Crystal record: Ag3Au2In (P1)

This crystal was derived from Ag5In (R32; itself a constructed crystal) by replacing 40% of the Ag by Au in an ordered pattern.

How was it computed?
Structure relaxed by r2SCAN in the program VASP. Relaxed separately: PBEsol (VASP) and the machine-learned potential SevenNet-l3i5.

Computing times, on virtual CPUs of a shared Intel Xeon server
Method | k-points | One run
r2SCAN (VASP) | 8×8×8 | not given
r2SCAN (GPAW) | 8×8×8 | 6.4 min on 8 CPUs
PBEsol (VASP) | 8×8×8 | not given
SevenNet-l3i5 | n/a | under 1 s on 1 CPU
One run is the wall time to compute the 6-atom cell from scratch, at fixed geometry with those k-points, plus any analysis of its bands, orbitals and charges, which differs between methods.

The density of states is a broadened average over interpolated bands, and can be 20% or more from the value at the Fermi level itself.

What does the calculation predict?
Method | Formation energy (eV/atom) | Volume per atom (Å³) | Bulk modulus (GPa) | Density of states within 0.4 eV of E_F (states/eV per atom)
r2SCAN | −0.111 | 18.03 | n/a | 0.28
PBEsol | −0.107 | 17.40 | n/a | 0.29
SevenNet-l3i5 | −0.098 | 18.66 | 95 | n/a

It has no band gap in r2SCAN.

What is known of its stability?
At 0 K, SevenNet-l3i5 finds no imaginary vibration in a supercell of 48 atoms. Its r2SCAN energy of mixing from Ag5In and Au5In in the R32 structure is −51 meV/atom.

Where are the atoms?
The crystal is triclinic (P1). Its primitive cell in POSCAR format:
Ag3Au2In
1.0
2.5263 1.5407 4.8179
-2.545 1.5204 4.8342
-0.0268 -2.9044 4.7781
Ag Au In
3 2 1
Direct
0.1627 0.1719 0.1686
0.0038 0.3278 0.6665
0.6748 0.9948 0.3313
0.8289 0.8377 0.834
0.3382 0.6638 0.9987
0.4916 0.504 0.501